Relaxed crystal structures

CaNi2O4 (Pnma), relaxed in r2SCAN:
{"group": "Pnma", "cell": {"a": 8.876, "b": 2.966, "c": 10.318}, "sites": [["Ca", "4c", 0.757, 0.25, 0.6602], ["Ni", "4c", 0.417, 0.25, 0.1001], ["Ni", "4c", 0.4398, 0.25, 0.6125], ["O", "4c", 0.2074, 0.25, 0.1574], ["O", "4c", 0.1138, 0.25, 0.4774], ["O", "4c", 0.5262, 0.25, 0.7868], ["O", "4c", 0.4197, 0.25, 0.4265]]}

CaNi2O4 (Pnma), relaxed in r2SCAN+U:
{"group": "Pnma", "cell": {"a": 8.912, "b": 2.98, "c": 10.396}, "sites": [["Ca", "4c", 0.7568, 0.25, 0.6603], ["Ni", "4c", 0.4171, 0.25, 0.0997], ["Ni", "4c", 0.4393, 0.25, 0.6122], ["O", "4c", 0.208, 0.25, 0.158], ["O", "4c", 0.1145, 0.25, 0.4766], ["O", "4c", 0.5259, 0.25, 0.7868], ["O", "4c", 0.4193, 0.25, 0.4256]]}

CaNi3O5 (P21/m), relaxed in r2SCAN:
{"group": "P2_1/m", "cell": {"a": 3.053, "b": 12.06, "c": 5.021, "beta": 106.85}, "sites": [["Ca", "2e", 0.4553, 0.25, 0.9411], ["Ni", "2a", 0, 0, 0], ["Ni", "4f", 0.2998, 0.6065, 0.5559], ["O", "2e", 0.7933, 0.25, 0.5956], ["O", "4f", 0.0638, 0.1325, 0.1882], ["O", "4f", 0.4284, 0.0462, 0.7307]]}

Ca3MgNi8O16 (Pm), relaxed in r2SCAN:
{"group": "Pm", "cell": {"a": 8.814, "b": 2.937, "c": 10.253, "beta": 89.94}, "sites": [["Mg", "1a", 0.7536, 0, 0.6608], ["Ca", "1b", 0.743, 0.5, 0.16], ["Ca", "1b", 0.2431, 0.5, 0.34], ["Ca", "1a", 0.2571, 0, 0.8389], ["Ni", "1a", 0.4203, 0, 0.0984], ["Ni", "1b", 0.0811, 0.5, 0.601], ["Ni", "1b", 0.5864, 0.5, 0.8939], ["Ni", "1a", 0.9136, 0, 0.4038], ["Ni", "1a", 0.4449, 0, 0.6128], ["Ni", "1b", 0.059, 0.5, 0.1113], ["Ni", "1b", 0.5632, 0.5, 0.3891], ["Ni", "1a", 0.9369, 0, 0.8817], ["O", "1a", 0.2051, 0, 0.1551], ["O", "1b", 0.2922, 0.5, 0.6574], ["O", "1b", 0.7851, 0.5, 0.8204], ["O", "1a", 0.7065, 0, 0.3434], ["O", "1a", 0.1124, 0, 0.4792], ["O", "1b", 0.3917, 0.5, 0.9739], ["O", "1b", 0.8813, 0.5, 0.5353], ["O", "1a", 0.6213, 0, 0.0164], ["O", "1a", 0.5314, 0, 0.7831], ["O", "1b", 0.9734, 0.5, 0.2878], ["O", "1b", 0.4759, 0.5, 0.2142], ["O", "1a", 0.025, 0, 0.7106], ["O", "1a", 0.4227, 0, 0.4282], ["O", "1b", 0.0816, 0.5, 0.9261], ["O", "1b", 0.5965, 0.5, 0.5749], ["O", "1a", 0.92, 0, 0.0725]]}

Ca3Ni8ScO16 (Pm), relaxed in r2SCAN:
{"group": "Pm", "cell": {"a": 8.816, "b": 2.961, "c": 10.309, "beta": 89.85}, "sites": [["Sc", "1a", 0.7548, 0, 0.6583], ["Ca", "1b", 0.7439, 0.5, 0.1597], ["Ca", "1b", 0.2426, 0.5, 0.34], ["Ca", "1a", 0.2573, 0, 0.8389], ["Ni", "1a", 0.4196, 0, 0.0977], ["Ni", "1b", 0.0806, 0.5, 0.6014], ["Ni", "1b", 0.5851, 0.5, 0.8946], ["Ni", "1a", 0.9147, 0, 0.3988], ["Ni", "1a", 0.438, 0, 0.6117], ["Ni", "1b", 0.0603, 0.5, 0.111], ["Ni", "1b", 0.5635, 0.5, 0.3864], ["Ni", "1a", 0.9406, 0, 0.8846], ["O", "1a", 0.2071, 0, 0.1542], ["O", "1b", 0.2887, 0.5, 0.6586], ["O", "1b", 0.7841, 0.5, 0.8175], ["O", "1a", 0.7058, 0, 0.34], ["O", "1a", 0.112, 0, 0.4802], ["O", "1b", 0.3917, 0.5, 0.9731], ["O", "1b", 0.8787, 0.5, 0.5412], ["O", "1a", 0.62, 0, 0.0172], ["O", "1a", 0.5341, 0, 0.7816], ["O", "1b", 0.9778, 0.5, 0.284], ["O", "1b", 0.4736, 0.5, 0.2117], ["O", "1a", 0.0194, 0, 0.7111], ["O", "1a", 0.4238, 0, 0.4263], ["O", "1b", 0.0834, 0.5, 0.9271], ["O", "1b", 0.6001, 0.5, 0.5769], ["O", "1a", 0.9207, 0, 0.0725]]}

CaCuNiO4 (Pnma), relaxed in r2SCAN:
{"group": "Pnma", "cell": {"a": 8.83, "b": 2.966, "c": 10.576}, "sites": [["Ca", "4c", 0.7547, 0.25, 0.6622], ["Ni", "4c", 0.4183, 0.25, 0.0979], ["Cu", "4c", 0.4328, 0.25, 0.6111], ["O", "4c", 0.2135, 0.25, 0.1598], ["O", "4c", 0.1139, 0.25, 0.4766], ["O", "4c", 0.5258, 0.25, 0.7932], ["O", "4c", 0.4211, 0.25, 0.4209]]}

LiCa3Ni8O16 (Pm), relaxed in r2SCAN:
{"group": "Pm", "cell": {"a": 8.806, "b": 2.904, "c": 10.347, "beta": 90.19}, "sites": [["Li", "1a", 0.7561, 0, 0.6637], ["Ca", "1b", 0.7433, 0.5, 0.159], ["Ca", "1b", 0.2426, 0.5, 0.3431], ["Ca", "1a", 0.26, 0, 0.8355], ["Ni", "1a", 0.4157, 0, 0.0995], ["Ni", "1b", 0.0777, 0.5, 0.6004], ["Ni", "1b", 0.5876, 0.5, 0.8973], ["Ni", "1a", 0.9107, 0, 0.405], ["Ni", "1a", 0.4541, 0, 0.6152], ["Ni", "1b", 0.0625, 0.5, 0.1108], ["Ni", "1b", 0.5645, 0.5, 0.3906], ["Ni", "1a", 0.9381, 0, 0.8814], ["O", "1a", 0.2076, 0, 0.1595], ["O", "1b", 0.3088, 0.5, 0.6548], ["O", "1b", 0.8012, 0.5, 0.8417], ["O", "1a", 0.7079, 0, 0.3419], ["O", "1a", 0.1084, 0, 0.4777], ["O", "1b", 0.3811, 0.5, 0.9801], ["O", "1b", 0.8757, 0.5, 0.5204], ["O", "1a", 0.6133, 0, 0.0229], ["O", "1a", 0.5303, 0, 0.7865], ["O", "1b", 0.9666, 0.5, 0.2937], ["O", "1b", 0.4715, 0.5, 0.2126], ["O", "1a", 0.0258, 0, 0.7108], ["O", "1a", 0.4214, 0, 0.4324], ["O", "1b", 0.0766, 0.5, 0.9178], ["O", "1b", 0.5878, 0.5, 0.5789], ["O", "1a", 0.92, 0, 0.0693]]}

LiCa3Ni8O16 (P1), relaxed in r2SCAN:
{"group": "P1", "cell": {"a": 8.812, "b": 2.912, "c": 10.354, "alpha": 89.95, "beta": 90.23, "gamma": 90.03}, "sites": [["Li", "1a", 0.7625, 0.2673, 0.6673], ["Ca", "1a", 0.7433, 0.4993, 0.1587], ["Ca", "1a", 0.2426, 0.4995, 0.3429], ["Ca", "1a", 0.2599, 0.0003, 0.8354], ["Ni", "1a", 0.4153, 0.0004, 0.0996], ["Ni", "1a", 0.0787, 0.5021, 0.6], ["Ni", "1a", 0.5865, 0.503, 0.898], ["Ni", "1a", 0.9111, -0.0011, 0.4043], ["Ni", "1a", 0.4541, 0.0002, 0.6152], ["Ni", "1a", 0.0627, 0.4986, 0.1108], ["Ni", "1a", 0.5643, 0.4996, 0.3902], ["Ni", "1a", 0.9384, -0.0021, 0.882], ["O", "1a", 0.2076, -0.0007, 0.1595], ["O", "1a", 0.309, 0.5002, 0.6549], ["O", "1a", 0.8017, 0.4976, 0.8453], ["O", "1a", 0.7077, -0.0006, 0.3416], ["O", "1a", 0.1089, -0.0003, 0.4771], ["O", "1a", 0.3804, 0.5009, 0.9805], ["O", "1a", 0.8774, 0.4968, 0.5183], ["O", "1a", 0.6123, 0.001, 0.0236], ["O", "1a", 0.5289, 0.0039, 0.787], ["O", "1a", 0.9668, 0.4979, 0.293], ["O", "1a", 0.4712, 0.5, 0.2125], ["O", "1a", 0.026, 0.003, 0.7108], ["O", "1a", 0.4216, -0.0005, 0.4319], ["O", "1a", 0.0768, 0.4985, 0.9179], ["O", "1a", 0.5848, 0.4987, 0.578], ["O", "1a", 0.9205, -0.0019, 0.0695]]}

CaNi2O4 (Pbcm), relaxed in r2SCAN:
{"group": "Pbcm", "cell": {"a": 3.093, "b": 9.616, "c": 9.418}, "sites": [["Ca", "4d", 0.7104, 0.3528, 0.25], ["Ni", "8e", 0.2348, 0.1081, 0.0697], ["O", "4c", 0.6202, 0.25, 0], ["O", "4d", 0.21, 0.1857, 0.25], ["O", "8e", 0.2225, 0.4808, 0.106]]}

CaNi2O4 (P21/m), relaxed in r2SCAN:
{"group": "P2_1/m", "cell": {"a": 5.046, "b": 5.733, "c": 5.649, "beta": 107.32}, "sites": [["Ca", "2e", 0.1811, 0.25, 0.4949], ["Ni", "2e", -0.0106, 0.25, 0.9784], ["Ni", "2b", 0.5, 0, 0], ["O", "2e", 0.3985, 0.25, 0.1746], ["O", "2e", 0.5875, 0.25, 0.8165], ["O", "4f", 0.8749, 0.0038, 0.2025]]}

CaNi2O4 (P2/c), relaxed in r2SCAN:
{"group": "P2/c", "cell": {"a": 5.657, "b": 5.791, "c": 5.017, "beta": 107.95}, "sites": [["Ca", "2f", 0.5, 0.8144, 0.25], ["Ni", "2e", 0, 0.1254, 0.25], ["Ni", "2e", 0, 0.6227, 0.25], ["O", "4g", 0.201, 0.1369, 0.9705], ["O", "4g", 0.1785, 0.6113, 0.9872]]}

CaNi2O4 (P21/m), relaxed in r2SCAN:
{"group": "P2_1/m", "cell": {"a": 5.485, "b": 4.131, "c": 6.819, "beta": 101.41}, "sites": [["Ca", "2e", 0.2304, 0.25, 0.4183], ["Ni", "2e", 0.3468, 0.25, 0.8782], ["Ni", "2e", 0.8456, 0.25, 0.8871], ["O", "2e", 0.0396, 0.25, 0.6885], ["O", "2e", 0.1452, 0.25, 0.074], ["O", "2e", 0.5575, 0.25, 0.6861], ["O", "2e", 0.6401, 0.25, 0.073]]}
